Relaxed structures from a DFT study of the intrinsic stacking fault on (111) in a random zinc-blende GaAs0.5Sb0.5 alloy

They can include metastable forms and reference structures, such as a clean host or a free molecule. Learned potentials proposed many of the starting structures, and made any amorphous part.

The alloy (36 As, 72 Ga and 36 Sb atoms), relaxed in r2SCAN:
144
Lattice="12.5188 -7.2277 0 0 14.4555 0 2.0865 1.2046 20.4758" pbc="T T T"
Ga 6.125 1.124 0.322
Ga 10.526 1.261 0.331
Ga 10.467 -5.871 0.372
Ga 8.477 -2.469 0.378
Ga 12.515 4.719 0.391
Ga 4.072 4.774 0.384
Ga 6.282 8.406 0.432
Ga 1.985 8.498 0.439
Ga 4.045 12.082 0.442
Ga 12.518 -2.379 0.469
Ga 2.151 1.274 0.491
Ga 8.466 4.759 0.517
Sb 6.174 1.206 2.937
As 12.555 4.788 2.873
As 2.034 8.468 2.933
As 4.063 12.043 2.913
Sb 8.388 -2.43 3.007
As 12.535 -2.389 2.998
As 2.054 1.21 2.982
Sb 10.51 1.22 2.952
Sb 4.131 4.82 3.015
As 8.409 4.82 2.99
Sb 6.268 8.431 3.032
Sb 10.486 8.44 2.995
Ga 6.133 -1.293 3.739
Ga 8.354 2.474 3.744
Ga 10.518 5.907 3.737
Ga 4.044 9.671 3.707
Ga 2.023 13.267 3.672
Ga 12.622 2.507 3.778
Ga 1.98 6.123 3.841
Ga 12.614 -4.735 3.873
Ga 4.026 2.349 3.904
Ga 6.361 5.956 3.903
Ga 10.537 -1.234 3.964
Ga 8.382 9.621 4.031
As 2.037 5.97 6.35
Sb 4.193 9.553 6.347
Sb 2.033 13.313 6.328
As 12.52 -4.703 6.388
Sb 6.285 -1.239 6.371
Sb 8.314 2.392 6.37
Sb 12.515 2.367 6.421
As 4.09 2.47 6.372
As 6.246 6.025 6.393
Sb 10.433 6.077 6.392
As 10.487 -1.265 6.484
As 8.415 9.64 6.507
Ga 4.138 4.85 7.1
Ga 6.1 1.265 7.172
Ga 2.03 1.367 7.173
Ga 8.25 4.867 7.212
Ga 2.092 8.257 7.232
Ga 4.135 12.017 7.209
Ga 8.461 -2.467 7.324
Ga 12.541 -2.4 7.298
Ga 6.396 8.381 7.272
Ga 10.504 8.576 7.293
Ga 10.402 1.07 7.359
Ga 12.505 4.808 7.406
As 8.439 -2.459 9.832
As 12.445 -2.419 9.83
Sb 1.987 1.226 9.805
Sb 6.33 1.177 9.802
Sb 4.144 4.841 9.762
Sb 8.412 4.853 9.825
As 6.369 8.454 9.785
As 10.442 8.521 9.817
Sb 4.171 11.988 9.811
As 10.454 1.151 9.872
As 12.483 4.814 9.877
Sb 2.045 8.388 9.856
Ga 6.384 -1.316 10.599
Ga 6.278 6.144 10.631
Ga 10.545 6.17 10.599
Ga 4.3 9.51 10.624
Ga 12.388 -4.729 10.742
Ga 10.441 -1.219 10.686
Ga 4.18 2.367 10.677
Ga 8.486 2.376 10.743
Ga 12.413 2.457 10.714
Ga 1.937 5.923 10.721
Ga 8.386 9.644 10.691
Ga 1.993 13.191 10.666
As 12.445 -4.75 13.242
Sb 6.345 -1.236 13.219
As 10.465 -1.216 13.18
As 8.455 2.39 13.226
As 12.449 2.357 13.201
As 1.968 5.983 13.177
Sb 6.257 6.042 13.243
Sb 10.445 6.071 13.23
Sb 4.186 9.566 13.245
As 8.402 9.689 13.226
Sb 4.146 2.409 13.28
Sb 2.045 13.251 13.286
Ga 12.492 -0.019 13.948
Ga 8.488 0.047 13.984
Ga 6.397 3.536 14.04
Ga 1.941 3.682 14.027
Ga 1.952 10.737 14.049
Ga 10.431 -3.561 14.072
Ga 10.469 3.56 14.102
Ga 3.99 7.079 14.056
Ga 8.349 7.385 14.116
Ga 4.217 -0.054 14.215
Ga 12.504 7.381 14.167
Ga 6.369 10.771 14.162
As 10.42 -3.644 16.579
Sb 8.328 -0.005 16.605
Sb 12.492 0.01 16.599
As 10.456 3.703 16.589
As 12.496 7.248 16.633
As 8.413 7.309 16.576
As 6.314 10.836 16.633
As 4.175 -0.073 16.69
Sb 2.029 3.57 16.652
Sb 6.299 3.598 16.679
Sb 4.18 7.216 16.671
Sb 2.066 10.857 16.691
Ga 8.384 -2.52 17.393
Ga 2.083 1.053 17.426
Ga 10.404 1.373 17.419
Ga 8.462 4.942 17.37
Ga 6.383 8.488 17.392
Ga 10.463 8.459 17.354
Ga 12.386 -2.456 17.543
Ga 12.429 4.915 17.51
Ga 4.282 12.045 17.529
Ga 6.147 1.127 17.585
Ga 4.153 4.791 17.645
Ga 2.082 8.421 17.655
Sb 8.331 -2.389 20.022
As 12.583 -2.359 20.02
Sb 2.13 1.196 20.05
Sb 10.456 1.222 20.017
Sb 8.372 4.83 20
As 12.544 4.82 20.024
Sb 10.494 8.421 19.988
Sb 6.206 8.452 20.019
As 4.15 12.039 20.041
As 6.165 1.178 20.068
As 4.121 4.812 20.123
As 2.093 8.427 20.11

The alloy (36 As, 72 Ga and 36 Sb atoms), relaxed in r2SCAN:
144
Lattice="12.5188 -7.2277 0 0 14.4555 0 -2.0865 1.2046 20.4774" pbc="T T T"
Ga 6.123 1.114 0.323
Ga 10.513 1.272 0.344
Ga 10.457 -5.867 0.37
Ga 8.454 -2.468 0.366
Ga 4.07 4.769 0.397
Ga 6.264 8.4 0.443
Ga 1.991 8.498 0.423
Ga -0.001 11.952 0.404
Ga 4.052 12.076 0.438
Ga 2.156 1.268 0.486
Ga 8.452 4.755 0.499
Ga 0.002 4.854 0.467
Sb 6.176 1.196 2.941
As 2.061 8.471 2.912
As 0.048 12.016 2.889
As 4.08 12.042 2.915
Sb 10.481 -6.016 2.988
Sb 8.353 -2.424 2.992
As 2.079 1.202 2.975
Sb 10.492 1.238 2.966
As 0.035 4.845 2.988
Sb 4.143 4.816 3.034
As 8.389 4.814 2.968
Sb 6.247 8.425 3.048
Ga 10.49 5.89 3.701
Ga 4.041 9.691 3.745
Ga 2.056 13.263 3.681
Ga 6.117 -1.282 3.799
Ga 0.119 2.48 3.829
Ga 8.321 2.49 3.776
Ga 2.004 6.147 3.842
Ga 0.129 9.712 3.752
Ga 10.521 -1.248 3.899
Ga 4.046 2.343 3.922
Ga 6.375 5.955 3.934
Ga 8.363 -4.826 4.005
Sb 2.106 -1.149 6.341
As 0.041 2.508 6.322
Sb 10.387 6.064 6.339
As 10.462 -1.296 6.392
Sb 8.27 2.416 6.416
As 4.131 2.464 6.396
As 2.077 6.018 6.352
As 6.276 6.024 6.436
Sb 0.031 9.558 6.38
Sb 4.195 9.592 6.405
As 8.389 -4.802 6.473
Sb 6.258 -1.218 6.456
Ga 10.504 -5.876 7.128
Ga 0.035 4.838 7.14
Ga 4.161 4.846 7.097
Ga 10.39 1.044 7.186
Ga 2.069 1.367 7.171
Ga -0.016 12.042 7.216
Ga 8.44 -2.464 7.321
Ga 2.127 8.286 7.347
Ga 6.384 8.393 7.296
Ga 6.099 1.266 7.36
Ga 8.259 4.87 7.363
Ga 4.16 12.012 7.42
As 8.275 -2.426 9.841
Sb 2.176 1.189 9.806
Sb 10.372 1.165 9.825
Sb -0.019 4.832 9.789
Sb 4.24 4.849 9.75
As 8.296 4.829 9.846
As 2.174 8.431 9.832
As 6.266 8.489 9.818
Sb 10.366 8.455 9.773
Sb 0.008 11.988 9.817
As 6.25 1.187 9.869
As 4.232 11.992 9.895
Ga 10.336 5.967 10.641
Ga 2.12 6.118 10.643
Ga 6.355 6.151 10.605
Ga 0.104 9.506 10.629
Ga 2.194 13.157 10.636
Ga 8.226 -4.749 10.72
Ga 10.284 -1.299 10.717
Ga 6.259 -1.206 10.667
Ga 0.02 2.359 10.69
Ga 8.227 2.473 10.694
Ga 4.205 9.623 10.701
Ga 4.304 2.404 10.766
As 8.274 -4.758 13.226
Sb 2.163 -1.226 13.245
As 6.294 -1.21 13.167
As 10.315 -1.24 13.174
As 4.278 2.403 13.242
As 8.272 2.363 13.188
Sb 6.266 6.062 13.233
Sb 0 9.566 13.247
As 4.229 9.68 13.232
Sb -0.028 2.404 13.289
Sb 2.093 6.03 13.253
Sb 10.385 6.023 13.269
Ga 8.32 -0.012 13.941
Ga 10.285 -3.545 14.021
Ga 4.32 0.052 13.983
Ga 10.29 3.515 14.048
Ga 6.263 -3.561 14.059
Ga 2.218 3.531 14.06
Ga 6.298 3.56 14.111
Ga -0.178 7.076 14.053
Ga 4.178 7.379 14.127
Ga 8.329 7.378 14.162
Ga 2.192 10.767 14.156
Ga 0.029 14.401 14.229
Sb 4.164 -0.006 16.604
Sb 8.324 0.013 16.594
As 6.29 3.704 16.595
As 8.324 7.249 16.632
As 4.245 7.303 16.582
As 2.14 10.83 16.627
As 6.254 10.812 16.57
Sb 10.376 -3.655 16.651
Sb 2.126 3.594 16.69
Sb 10.413 3.633 16.691
Sb 0.008 7.214 16.671
As -0.001 14.382 16.699
Ga 6.237 1.373 17.419
Ga 4.29 4.935 17.373
Ga 10.426 8.283 17.431
Ga 2.213 8.483 17.388
Ga 6.29 8.462 17.355
Ga 4.211 11.929 17.379
Ga 8.213 -2.453 17.545
Ga 8.26 4.919 17.516
Ga 0.111 12.045 17.531
Ga 1.978 1.121 17.584
Ga -0.019 4.791 17.65
Ga 10.428 1.197 17.658
As 8.4 -2.352 20.026
Sb 6.28 1.223 20.014
Sb 4.187 4.82 20.001
As 8.37 4.827 20.03
Sb 2.029 8.441 20.012
Sb 6.307 8.425 19.992
As -0.024 12.042 20.043
Sb 4.149 12.053 20.007
Sb 10.469 -6.029 20.056
As 1.991 1.169 20.067
As 10.43 1.208 20.116
As -0.054 4.81 20.127

The alloy (36 As, 72 Ga and 36 Sb atoms), relaxed in r2SCAN:
144
Lattice="12.5188 -7.2277 0 0 14.4555 0 0 -2.4092 20.4762" pbc="T T T"
Ga 6.123 1.124 0.339
Ga 10.512 1.263 0.329
Ga 10.461 -5.874 0.367
Ga 8.472 -2.481 0.369
Ga 4.047 -2.378 0.431
Ga 12.511 4.724 0.399
Ga 4.078 4.767 0.379
Ga 6.284 8.393 0.447
Ga 1.989 8.494 0.436
Ga 2.155 1.272 0.487
Ga 0.002 4.846 0.476
Ga 8.456 4.755 0.509
As 4.071 -2.412 2.898
Sb 10.492 1.233 2.947
As 2.05 8.465 2.926
As 0.032 12.024 2.882
Sb 10.475 -6.013 2.989
Sb 8.38 -2.441 2.994
As 2.067 1.214 2.977
Sb 6.176 1.219 2.961
As 0.025 4.836 3.004
Sb 4.15 4.818 3.01
As 8.392 4.822 2.982
Sb 6.273 8.42 3.054
Ga 6.136 -1.291 3.725
Ga 2.04 -1.184 3.659
Ga 10.487 5.908 3.723
Ga 0.107 9.723 3.745
Ga 4.055 9.68 3.71
Ga 8.351 2.498 3.787
Ga 2.009 6.117 3.831
Ga 10.524 -1.231 3.926
Ga 4.025 2.366 3.931
Ga 0.096 2.472 3.857
Ga 6.365 5.947 3.946
Ga 8.38 -4.832 4.056
Sb 2.069 -1.137 6.308
As 2.081 5.961 6.336
As 12.514 -4.732 6.363
As 10.467 -1.268 6.431
Sb 6.29 -1.239 6.355
Sb 8.301 2.433 6.427
Sb 12.512 2.35 6.372
As 4.088 2.489 6.409
Sb 10.381 6.078 6.374
Sb 4.21 9.569 6.353
As 8.406 -4.814 6.539
As 6.264 6.01 6.455
Ga 4.159 -2.428 7.245
Ga 6.088 1.251 7.171
Ga 2.03 1.363 7.18
Ga 0.025 4.829 7.158
Ga 12.493 4.822 7.249
Ga 4.171 4.857 7.219
Ga 2.102 8.259 7.179
Ga 10.494 -5.9 7.299
Ga 8.451 -2.453 7.336
Ga 10.399 1.057 7.314
Ga 6.389 8.365 7.307
Ga 8.254 4.891 7.39
As 10.369 -6.013 9.828
Sb 12.481 -2.422 9.808
Sb 2.05 1.235 9.815
Sb 6.297 1.233 9.794
As 10.388 1.172 9.815
As 4.253 4.863 9.754
Sb 2.101 8.352 9.788
As 6.358 8.373 9.822
Sb 4.262 -2.452 9.858
As 8.394 -2.44 9.859
Sb 12.425 4.816 9.859
As 8.317 4.893 9.877
Ga 12.422 2.308 10.643
Ga 8.448 2.52 10.582
Ga 4.189 2.553 10.625
Ga 2.204 5.896 10.644
Ga 4.304 9.502 10.609
Ga 12.365 -4.884 10.721
Ga 8.359 -4.82 10.668
Ga 2.1 -1.252 10.695
Ga 6.417 -1.23 10.746
Ga 10.34 -1.15 10.721
Ga 6.267 6.034 10.708
Ga 10.293 6.118 10.73
As 8.375 -4.824 13.168
As 12.397 -4.839 13.178
As 10.368 -1.255 13.206
As 6.379 -1.221 13.228
Sb 4.174 2.439 13.239
Sb 8.36 2.443 13.218
As 6.302 6.077 13.236
As 10.355 6.096 13.233
Sb 4.256 9.595 13.226
Sb 2.061 -1.203 13.293
Sb 12.476 2.389 13.271
Sb 2.094 5.95 13.259
Ga 12.371 -7.148 14.016
Ga 6.399 -3.567 13.98
Ga 10.399 -3.627 13.953
Ga 4.317 -0.071 14.033
Ga 8.389 -0.055 14.111
Ga 12.383 -0.109 14.067
Ga 1.906 3.466 14.066
Ga 6.269 3.769 14.113
Ga 10.42 3.764 14.147
Ga 8.341 7.286 14.064
Ga 4.275 7.154 14.18
Ga 2.124 10.782 14.211
Sb 12.463 -7.263 16.644
Sb 6.244 -3.619 16.602
Sb 10.404 -3.597 16.604
As 8.375 0.091 16.594
As 10.413 3.638 16.619
As 6.333 3.696 16.572
As 4.225 7.223 16.644
As 8.336 7.202 16.573
Sb 4.216 -0.009 16.672
Sb 12.499 0.017 16.704
Sb 2.096 3.606 16.68
As 2.089 10.771 16.688
Ga 8.38 4.848 17.345
Ga 8.313 -2.24 17.424
Ga 6.379 1.328 17.365
Ga 12.515 4.672 17.419
Ga 4.304 4.873 17.395
Ga 6.298 8.319 17.392
Ga 10.301 -6.067 17.541
Ga 10.344 1.308 17.512
Ga 2.194 8.435 17.537
Ga 4.063 -2.482 17.579
Ga 2.07 1.179 17.645
Ga 12.514 -2.42 17.666
As 10.498 -5.977 20.018
Sb 8.36 -2.4 20.021
Sb 6.284 1.206 19.992
As 10.453 1.208 20.026
Sb 4.123 4.83 20.021
Sb 8.404 4.802 19.981
As 2.059 8.424 20.046
Sb 6.242 8.436 20.02
Sb 0.042 12.038 20.047
As 4.081 -2.438 20.065
As 2.035 1.195 20.122
As 0.001 4.812 20.121

The alloy (36 As, 72 Ga and 36 Sb atoms), relaxed in r2SCAN:
144
Lattice="12.5188 -7.2277 0 0 14.4555 0 -2.0865 1.2046 20.4779" pbc="T T T"
Ga 6.132 1.106 0.34
Ga 10.525 1.258 0.333
Ga 10.457 -5.877 0.399
Ga 8.467 -2.482 0.37
Ga 4.077 4.767 0.373
Ga 6.278 8.393 0.439
Ga 1.993 8.5 0.446
Ga -0.004 11.952 0.395
Ga 4.057 12.075 0.433
Ga 2.153 1.274 0.478
Ga 8.448 4.745 0.521
Ga 0.005 4.852 0.475
As 2.046 8.481 2.942
As 0.032 12.033 2.876
As 4.08 12.05 2.905
Sb 10.465 -6.023 3.021
Sb 8.372 -2.446 2.999
As 2.056 1.22 2.966
Sb 6.182 1.191 2.962
Sb 10.508 1.22 2.953
As 0.031 4.847 2.998
Sb 4.134 4.814 3.004
As 8.371 4.801 2.993
Sb 6.253 8.418 3.044
Ga 2.046 -1.175 3.65
Ga 10.472 5.88 3.721
Ga 4.053 9.695 3.72
Ga 6.14 -1.302 3.777
Ga 0.091 2.492 3.847
Ga 8.357 2.463 3.775
Ga 2.011 6.135 3.837
Ga 0.105 9.747 3.759
Ga 10.526 -1.252 3.918
Ga 4.031 2.349 3.893
Ga 6.338 5.948 3.93
Ga 8.352 9.615 4.043
Sb 2.097 -1.128 6.284
As 0.002 2.523 6.335
As 4.113 2.469 6.346
As 2.085 5.991 6.33
As 10.483 -1.285 6.406
Sb 6.291 -1.24 6.413
Sb 8.322 2.399 6.401
As 6.228 6.014 6.416
Sb 10.389 6.051 6.354
Sb 0.003 9.61 6.375
Sb 4.209 9.609 6.357
As 8.37 -4.823 6.509
Ga -0.017 0.185 7.097
Ga 2.073 3.633 7.114
Ga 4.202 0.161 7.207
Ga 6.134 3.653 7.166
Ga 0.027 7.081 7.153
Ga 4.136 7.125 7.215
Ga 2.114 10.873 7.249
Ga 10.441 -3.63 7.259
Ga 8.485 -0.082 7.305
Ga 8.228 7.272 7.284
Ga 10.42 3.628 7.378
Ga 6.351 10.769 7.388
As 4.239 7.284 9.744
Sb -0.096 14.488 9.721
As 10.342 -3.623 9.784
As 8.39 -0.063 9.825
Sb 4.239 0.01 9.842
Sb 6.282 3.64 9.805
As 10.361 3.608 9.85
Sb 2.079 3.655 9.769
Sb -0.028 7.211 9.779
As 8.303 7.274 9.783
Sb 2.117 10.825 9.854
As 6.326 10.787 9.889
Ga -0.141 2.496 10.617
Ga 10.274 5.985 10.583
Ga 2.231 6.142 10.614
Ga 6.267 6.155 10.586
Ga -0.121 9.699 10.629
Ga 6.387 -1.297 10.692
Ga 10.358 -1.304 10.661
Ga 2.047 -1.16 10.657
Ga 8.408 2.31 10.682
Ga 4.295 9.594 10.731
Ga 8.356 9.605 10.681
Ga 4.186 2.444 10.817
As 10.332 -1.25 13.145
As 8.318 -4.782 13.213
As 6.322 -1.233 13.197
As 8.305 2.321 13.194
Sb -0.034 2.417 13.248
Sb 2.123 6.039 13.241
Sb 10.387 6.009 13.24
Sb 6.261 6.065 13.23
Sb 2.139 -1.204 13.267
As 4.256 2.401 13.285
Sb -0.034 9.589 13.255
As 4.255 9.668 13.263
Ga 10.302 -3.544 14.025
Ga 4.326 0.038 13.988
Ga 8.348 -0.037 13.97
Ga -0.166 7.078 14.019
Ga 6.299 -3.584 14.068
Ga 2.201 3.542 14.075
Ga 6.311 3.549 14.084
Ga 10.277 3.518 14.091
Ga 2.19 10.769 14.137
Ga 4.189 7.374 14.168
Ga 8.344 7.365 14.156
Ga 0.006 14.419 14.234
Sb 4.166 -0.014 16.608
Sb 8.334 0 16.617
As 6.298 3.693 16.58
Sb 0.016 7.218 16.646
As 8.324 7.24 16.628
As 4.246 7.298 16.614
As 2.14 10.833 16.616
As 6.268 10.799 16.579
Sb 10.377 -3.652 16.651
Sb 2.113 3.597 16.7
Sb 10.405 3.641 16.72
As -0.014 14.393 16.706
Ga 6.241 1.366 17.42
Ga 4.296 4.919 17.369
Ga 10.416 8.288 17.437
Ga 2.209 8.489 17.393
Ga 6.301 8.451 17.366
Ga 4.218 11.919 17.376
Ga 8.25 4.917 17.531
Ga 0.113 12.049 17.532
Ga 8.22 -2.464 17.563
Ga 1.978 1.12 17.585
Ga -0.025 4.802 17.649
Ga 10.443 1.193 17.658
As 8.413 -2.368 20.039
Sb 6.287 1.211 20.018
Sb 4.197 4.805 19.999
As 8.365 4.82 20.042
Sb 2.031 8.447 20.018
Sb 6.321 8.409 20.002
As -0.02 12.04 20.046
Sb 4.159 12.045 20.006
Sb 10.466 -6.028 20.059
As 1.997 1.17 20.07
As 10.447 1.201 20.115
As -0.054 4.814 20.122

The alloy (36 As, 72 Ga and 36 Sb atoms), relaxed in r2SCAN:
144
Lattice="12.5188 -7.2277 0 0 14.4555 0 0 -2.4092 20.4764" pbc="T T T"
Ga 6.128 1.118 0.346
Ga 10.515 1.259 0.334
Ga 10.457 -5.879 0.384
Ga 8.471 -2.484 0.384
Ga 4.05 -2.377 0.446
Ga 12.507 4.729 0.393
Ga 4.073 4.77 0.374
Ga 6.278 8.403 0.442
Ga 1.991 8.501 0.446
Ga 2.15 1.28 0.472
Ga 8.452 4.747 0.518
Ga 0.008 4.849 0.47
As 4.074 -2.411 2.917
As 2.051 8.476 2.941
As 0.028 12.029 2.875
Sb 10.468 -6.03 3.008
Sb 8.381 -2.461 3.01
As 2.059 1.221 2.961
Sb 6.184 1.195 2.967
Sb 10.504 1.212 2.952
As 0.038 4.835 2.996
Sb 4.137 4.811 3.006
As 8.382 4.796 2.992
Sb 6.26 8.421 3.045
Ga 2.036 -1.17 3.647
Ga 10.475 5.885 3.728
Ga 0.102 9.738 3.746
Ga 4.056 9.687 3.734
Ga 6.145 -1.305 3.757
Ga 0.089 2.479 3.847
Ga 8.362 2.462 3.789
Ga 2.011 6.133 3.836
Ga 10.537 -1.26 3.917
Ga 4.032 2.349 3.903
Ga 6.349 5.949 3.912
Ga 8.365 -4.856 4.06
As 12.512 -4.718 6.338
Sb 2.075 -1.114 6.279
As 2.081 5.993 6.328
As 10.496 -1.292 6.404
Sb 6.299 -1.238 6.384
Sb 8.33 2.407 6.418
Sb 12.513 2.379 6.361
As 4.109 2.474 6.357
As 6.241 6.02 6.395
Sb 10.389 6.067 6.367
Sb 4.213 9.6 6.372
As 8.386 -4.84 6.531
Ga 2.05 3.635 7.104
Ga 12.491 -7.039 7.161
Ga 4.203 0.146 7.177
Ga 6.135 3.676 7.158
Ga 0.028 7.086 7.166
Ga 4.15 7.097 7.211
Ga 2.101 10.881 7.207
Ga 10.452 -3.63 7.277
Ga 8.496 -0.091 7.283
Ga 8.225 7.252 7.332
Ga 6.371 -3.678 7.367
Ga 10.436 3.651 7.38
As 4.263 7.23 9.739
Sb 12.421 -7.198 9.806
As 10.361 -3.62 9.808
As 8.411 -0.077 9.797
Sb 4.246 -0.02 9.801
Sb 12.487 -0.012 9.801
Sb 2.052 3.666 9.751
Sb 6.298 3.666 9.792
Sb 2.105 10.824 9.8
As 6.351 -3.658 9.857
As 10.385 3.632 9.851
As 8.297 7.246 9.854
Ga 8.431 2.304 10.574
Ga 12.408 2.48 10.644
Ga 2.229 6.142 10.621
Ga 4.295 9.57 10.557
Ga 8.373 -4.857 10.67
Ga 12.384 -4.721 10.7
Ga 6.407 -1.281 10.681
Ga 10.36 -1.299 10.705
Ga 2.075 -1.187 10.668
Ga 4.178 2.433 10.672
Ga 10.27 5.975 10.716
Ga 6.267 6.14 10.741
As 8.394 -4.835 13.183
As 12.403 -4.81 13.172
As 10.368 -1.285 13.21
As 6.372 -1.235 13.196
Sb 8.349 2.405 13.223
Sb 2.102 5.996 13.25
As 10.351 6.063 13.233
Sb 4.251 9.605 13.2
Sb 2.058 -1.201 13.283
Sb 4.167 2.409 13.282
Sb 12.474 2.413 13.281
As 6.305 6.097 13.268
Ga 12.367 -7.143 13.991
Ga 6.404 -3.576 13.967
Ga 10.406 -3.635 13.989
Ga 4.319 -0.1 14.057
Ga 8.381 -0.087 14.112
Ga 12.375 -0.1 14.06
Ga 1.908 3.496 14.053
Ga 6.267 3.765 14.108
Ga 8.353 7.28 14.081
Ga 10.406 3.746 14.165
Ga 4.278 7.177 14.197
Ga 2.127 10.788 14.22
Sb 12.456 -7.262 16.626
Sb 6.24 -3.623 16.593
Sb 10.406 -3.609 16.631
As 8.371 0.07 16.597
As 10.4 3.626 16.632
As 6.334 3.689 16.573
As 8.343 7.195 16.588
Sb 4.217 -0.028 16.688
Sb 12.495 0.022 16.7
Sb 2.096 3.62 16.669
As 4.226 7.232 16.655
As 2.09 10.772 16.696
Ga 8.309 -2.254 17.435
Ga 6.379 1.319 17.367
Ga 12.508 4.674 17.41
Ga 8.375 4.842 17.361
Ga 4.305 4.876 17.393
Ga 6.304 8.323 17.393
Ga 10.336 1.297 17.519
Ga 2.191 8.438 17.544
Ga 10.305 -6.077 17.561
Ga 4.065 -2.493 17.596
Ga 2.066 1.183 17.621
Ga 12.517 -2.413 17.669
As 10.499 -5.98 20.036
Sb 8.362 -2.404 20.03
Sb 6.281 1.204 19.997
As 10.449 1.206 20.032
Sb 4.12 4.837 20.019
Sb 8.399 4.8 19.996
Sb 6.242 8.446 20.02
Sb 0.036 12.045 20.039
As 4.082 -2.439 20.079
As 2.034 1.203 20.101
As 0.007 4.819 20.123
As 2.059 8.431 20.053

The alloy (36 As, 72 Ga and 36 Sb atoms), relaxed in r2SCAN:
144
Lattice="12.5188 -7.2277 0 0 14.4555 0 2.0865 1.2046 20.4777" pbc="T T T"
Ga 6.13 1.116 0.347
Ga 10.518 1.256 0.33
Ga 10.459 -5.884 0.382
Ga 8.47 -2.481 0.373
Ga 12.506 4.723 0.384
Ga 4.071 4.773 0.377
Ga 1.987 8.499 0.446
Ga 4.05 12.08 0.444
Ga 12.522 -2.379 0.467
Ga 2.147 1.276 0.478
Ga 8.452 4.746 0.52
Ga 6.277 8.402 0.456
As 12.549 4.801 2.866
As 2.05 8.478 2.94
As 4.08 12.052 2.915
Sb 8.387 -2.445 2.999
As 12.555 -2.386 2.993
As 2.059 1.221 2.966
Sb 6.187 1.202 2.968
Sb 10.512 1.215 2.95
Sb 4.137 4.822 3.006
As 8.385 4.804 2.995
Sb 10.478 8.425 3.006
Sb 6.259 8.427 3.06
Ga 2.034 13.279 3.642
Ga 10.483 5.882 3.737
Ga 4.049 9.696 3.735
Ga 12.612 -4.74 3.844
Ga 6.152 -1.298 3.762
Ga 8.368 2.467 3.776
Ga 12.625 2.515 3.751
Ga 2.007 6.134 3.838
Ga 10.54 -1.255 3.928
Ga 4.029 2.36 3.897
Ga 6.347 5.95 3.926
Ga 8.375 9.613 4.035
As 12.515 -4.708 6.336
As 4.101 2.481 6.35
As 2.07 5.989 6.331
Sb 2.065 13.324 6.271
As 10.5 -1.288 6.423
Sb 6.307 -1.237 6.39
Sb 8.338 2.403 6.4
Sb 12.519 2.376 6.369
As 6.232 6.012 6.409
Sb 10.401 6.053 6.379
Sb 4.191 9.602 6.373
As 8.397 9.626 6.497
Ga 4.188 0.147 7.131
Ga 2.047 3.64 7.127
Ga 12.503 7.431 7.149
Ga 12.551 -0.135 7.19
Ga 6.146 3.649 7.154
Ga 4.126 7.098 7.207
Ga 10.456 -3.631 7.288
Ga 8.504 -0.079 7.3
Ga 8.231 7.271 7.286
Ga 6.37 10.757 7.331
Ga 2.088 10.88 7.259
Ga 10.437 3.625 7.394
Sb 4.23 -0.024 9.742
As 4.217 7.234 9.727
As 10.368 -3.629 9.83
As 8.417 -0.066 9.816
Sb 12.491 -0.006 9.834
Sb 6.302 3.629 9.787
Sb 2.042 3.653 9.79
As 8.305 7.278 9.785
Sb 12.435 7.281 9.788
As 6.353 10.767 9.812
As 10.391 3.603 9.87
Sb 2.091 10.833 9.866
Ga 6.383 -1.309 10.547
Ga 10.273 5.982 10.582
Ga 6.269 6.144 10.572
Ga 4.306 9.573 10.569
Ga 10.365 -1.312 10.713
Ga 8.437 2.31 10.684
Ga 4.176 2.4 10.674
Ga 2.211 6.122 10.693
Ga 8.37 9.613 10.694
Ga 2.078 13.305 10.69
Ga 12.374 -4.727 10.776
Ga 12.403 2.47 10.756
Sb 6.333 -1.237 13.192
As 10.456 -1.233 13.211
As 8.442 2.371 13.198
As 12.447 2.356 13.241
As 2.025 6.032 13.165
Sb 6.263 6.04 13.212
Sb 10.405 6.039 13.228
Sb 4.185 9.571 13.218
As 8.408 9.678 13.24
As 12.45 -4.737 13.272
Sb 4.147 2.401 13.286
Sb 2.057 13.267 13.313
Ga 12.506 -0.027 13.947
Ga 8.474 0.038 13.989
Ga 6.4 3.535 14.031
Ga 1.962 3.713 14.011
Ga 10.427 -3.567 14.104
Ga 10.447 3.541 14.114
Ga 4.025 7.098 14.082
Ga 8.337 7.375 14.136
Ga 12.486 7.377 14.148
Ga 1.959 10.742 14.06
Ga 6.368 10.771 14.148
Ga 4.227 -0.053 14.245
As 10.42 -3.652 16.603
Sb 8.323 -0.009 16.608
Sb 12.499 0 16.603
Sb 2.032 3.583 16.64
As 10.448 3.69 16.597
As 12.481 7.241 16.621
As 8.408 7.303 16.592
As 6.311 10.84 16.623
As 4.183 -0.067 16.712
Sb 6.301 3.599 16.672
Sb 4.197 7.229 16.689
Sb 2.072 10.862 16.7
Ga 8.378 -2.525 17.394
Ga 2.073 1.057 17.408
Ga 10.404 1.359 17.42
Ga 8.458 4.932 17.379
Ga 10.457 8.45 17.368
Ga 6.391 8.5 17.406
Ga 12.423 4.91 17.509
Ga 4.286 12.048 17.542
Ga 12.389 -2.462 17.557
Ga 6.154 1.135 17.6
Ga 4.158 4.794 17.639
Ga 2.085 8.423 17.659
Sb 8.324 -2.402 20.022
As 12.582 -2.37 20.032
Sb 2.121 1.197 20.037
Sb 10.451 1.21 20.018
Sb 8.363 4.815 20.006
As 12.533 4.815 20.026
Sb 10.482 8.411 20.004
Sb 6.206 8.454 20.029
As 6.168 1.178 20.081
As 4.119 4.813 20.115
As 2.092 8.428 20.115
As 4.148 12.04 20.052
